Relaxed crystal structures

Ag2ZnRuO4 (P2/c), relaxed in r2SCAN:
{"group": "P2/c", "cell": {"a": 6.48, "b": 6.178, "c": 5.221, "beta": 104.1}, "sites": [["Ru", "2e", 0, 0.121, 0.25], ["Zn", "2e", 0, 0.6137, 0.25], ["Ag", "2f", 0.5, 0.8737, 0.25], ["Ag", "2f", 0.5, 0.3647, 0.25], ["O", "4g", 0.168, 0.1175, 0.6299], ["O", "4g", 0.1657, 0.6442, 0.639]]}

Ag2ZnRuO4 (P2/m), relaxed in r2SCAN:
{"group": "P2/m", "cell": {"a": 5.323, "b": 3.082, "c": 6.526, "beta": 107.57}, "sites": [["Ru", "1a", 0, 0, 0], ["Zn", "1e", 0.5, 0.5, 0], ["Ag", "1g", 0.5, 0, 0.5], ["Ag", "1f", 0, 0.5, 0.5], ["O", "2m", 0.376, 0, 0.1614], ["O", "2n", 0.9128, 0.5, 0.1677]]}

Ag2ZnRuO4 (P-1), relaxed in r2SCAN:
{"group": "P-1", "cell": {"a": 6.471, "b": 6.17, "c": 5.145, "alpha": 93.09, "beta": 103.55, "gamma": 87.96}, "sites": [["Ru", "2i", 0.0034, 0.1072, 0.2275], ["Zn", "2i", -0.0008, 0.6062, 0.2559], ["Ag", "2i", 0.5123, 0.8682, 0.2562], ["Ag", "2i", 0.5012, 0.3607, 0.2516], ["O", "2i", 0.1814, 0.8593, 0.1458], ["O", "2i", 0.1598, 0.1108, 0.6177], ["O", "2i", 0.1626, 0.6498, 0.6456], ["O", "2i", 0.1673, 0.3441, 0.1248]]}

Ag2ZnRuO4 (C2/m), relaxed in r2SCAN:
{"group": "C2/m", "cell": {"a": 12.548, "b": 3.07, "c": 5.341, "beta": 97.09}, "sites": [["Ru", "2a", 0, 0, 0], ["Zn", "2d", 0, 0.5, 0.5], ["Ag", "4i", 0.2469, 0, 0.754], ["O", "4i", 0.0791, 0, 0.705], ["O", "4i", 0.5852, 0, 0.1725]]}

Ag2ZnRuO4 (P21/m), relaxed in r2SCAN:
{"group": "P2_1/m", "cell": {"a": 5.283, "b": 9.173, "c": 12.692, "beta": 98.84}, "sites": [["Ag", "2e", 0.0039, 0.25, 0.2512], ["Ag", "2e", 0.4854, 0.25, 0.7495], ["Ag", "4f", 0.0019, 0.5844, 0.2459], ["Ag", "4f", 0.4989, 0.0839, 0.2503], ["Zn", "2e", 0.7336, 0.25, 0.5003], ["Zn", "4f", 0.2502, 0.5837, 1], ["Ru", "2e", 0.2521, 0.25, 0.002], ["Ru", "4f", 0.236, 0.0791, 0.4989], ["O", "2e", 0.0411, 0.25, 0.4197], ["O", "2e", 0.42, 0.25, 0.5794], ["O", "2e", 0.5336, 0.25, 0.9169], ["O", "2e", 0.9691, 0.25, 0.0851], ["O", "4f", 0.0595, 0.5812, 0.4123], ["O", "4f", 0.0627, 0.093, 0.9187], ["O", "4f", 0.4407, 0.093, 0.0844], ["O", "4f", 0.457, 0.5731, 0.5823]]}

Ag2ZnRuO4 (Pmma), relaxed in r2SCAN:
{"group": "Pmma", "cell": {"a": 12.459, "b": 3.083, "c": 5.316}, "sites": [["Ru", "2a", 0, 0, 0], ["Zn", "2d", 0, 0.5, 0.5], ["Ag", "2e", 0.25, 0, 0.3229], ["Ag", "2f", 0.25, 0.5, 0.8312], ["O", "4i", 0.0808, 0, 0.3167], ["O", "4j", 0.0835, 0.5, 0.8494]]}

Ag2ZnRuO4 (C2/m), relaxed in r2SCAN:
{"group": "C2/m", "cell": {"a": 10.904, "b": 5.761, "c": 7.268, "beta": 119.71}, "sites": [["Ru", "4g", 0, 0.2207, 0], ["Zn", "4i", 0.258, 0, -0.0025], ["Ag", "4h", 0, 0.246, 0.5], ["Ag", "4i", 0.26, 0, 0.5132], ["O", "8j", 0.8991, 0.241, 0.1652], ["O", "4i", 0.1525, 0, 0.1836], ["O", "4i", 0.6228, 0, 0.1582]]}

Ag2ZnRuO4 (C2/m), relaxed in r2SCAN:
{"group": "C2/m", "cell": {"a": 10.588, "b": 18.372, "c": 6.526, "beta": 105.97}, "sites": [["Zn", "2a", 0, 0, 0], ["Zn", "2b", 0, 0.5, 0], ["Zn", "4g", 0, 0.3331, 0], ["Zn", "4e", 0.25, 0.25, 0], ["Ru", "4g", 0, 0.1668, 0], ["Ru", "8j", 0.2507, 0.0835, 0.0044], ["O", "4i", 0.199, 0, 0.168], ["O", "4i", 0.7053, 0, 0.1654], ["O", "8j", 0.9417, 0.0852, 0.1637], ["O", "8j", 0.1901, 0.1616, 0.1739], ["O", "8j", 0.1989, 0.3371, 0.1594], ["O", "8j", 0.9483, 0.245, 0.1655], ["O", "8j", 0.4364, 0.0827, 0.167], ["Ag", "4i", 0.2472, 0, 0.5018], ["Ag", "8j", 0.2483, 0.1637, 0.5083], ["Ag", "4h", 0, 0.0826, 0.5], ["Ag", "4h", 0, 0.2464, 0.5], ["Ag", "4h", 0, 0.4163, 0.5]]}

Ag2ZnPtO4 (P2/m), no spin, relaxed in r2SCAN:
{"group": "P2/m", "cell": {"a": 5.402, "b": 3.092, "c": 6.458, "beta": 106.05}, "sites": [["Pt", "1a", 0, 0, 0], ["Zn", "1e", 0.5, 0.5, 0], ["Ag", "1g", 0.5, 0, 0.5], ["Ag", "1f", 0, 0.5, 0.5], ["O", "2m", 0.3781, 0, 0.1638], ["O", "2n", 0.9027, 0.5, 0.1629]]}

Ag2ZnPtO4 (P2/c), no spin, relaxed in r2SCAN:
{"group": "P2/c", "cell": {"a": 6.459, "b": 6.228, "c": 5.351, "beta": 105.66}, "sites": [["Pt", "2e", 0, 0.1234, 0.25], ["Zn", "2e", 0, 0.6132, 0.25], ["Ag", "2f", 0.5, 0.878, 0.25], ["Ag", "2f", 0.5, 0.3588, 0.25], ["O", "4g", 0.1616, 0.1199, 0.6299], ["O", "4g", 0.1653, 0.6388, 0.6406]]}

Ag2ZnRuO4 (C2/c), relaxed in r2SCAN:
{"group": "C2/c", "cell": {"a": 12.991, "b": 6.185, "c": 5.205, "beta": 104.52}, "sites": [["Ru", "4e", 0, 0.1179, 0.25], ["Zn", "4e", 0, 0.6135, 0.25], ["Ag", "8f", 0.2526, 0.1298, 0.7484], ["O", "8f", 0.0857, 0.117, 0.6319], ["O", "8f", 0.0815, 0.6465, 0.6382]]}

Ag2ZnRuO4 (C2/c), relaxed in r2SCAN:
{"group": "C2/c", "cell": {"a": 12.925, "b": 6.168, "c": 10.566, "beta": 104.79}, "sites": [["Ru", "4a", 0, 0, 0], ["Ru", "4e", 0, 0.2468, 0.25], ["Zn", "4b", 0, 0.5, 0], ["Zn", "4e", 0, 0.74, 0.25], ["Ag", "8f", 0.2512, 0.9928, 0.2489], ["Ag", "4c", 0.25, 0.25, 0], ["Ag", "4d", 0.25, 0.25, 0.5], ["O", "8f", 0.0835, 0.0081, 0.1909], ["O", "8f", 0.0822, 0.483, 0.1949], ["O", "8f", 0.0841, 0.2376, 0.4388], ["O", "8f", 0.0811, 0.7651, 0.4458]]}

Ag2ZnRuO4 (P-1), relaxed in r2SCAN:
{"group": "P-1", "cell": {"a": 5.139, "b": 6.183, "c": 7.14, "alpha": 114.68, "beta": 101.7, "gamma": 92.89}, "sites": [["Ag", "2i", 0.2445, 0.3762, 0.4841], ["Ag", "2i", 0.2466, 0.8834, 0.5001], ["Zn", "2i", 0.2463, 0.8934, 0.0034], ["Ru", "2i", 0.2722, 0.392, 0.9946], ["O", "2i", 0.1211, 0.6927, 0.1661], ["O", "2i", 0.1446, 0.2306, 0.154], ["O", "2i", 0.352, 0.5461, 0.8173], ["O", "2i", 0.3734, 0.0704, 0.8321]]}
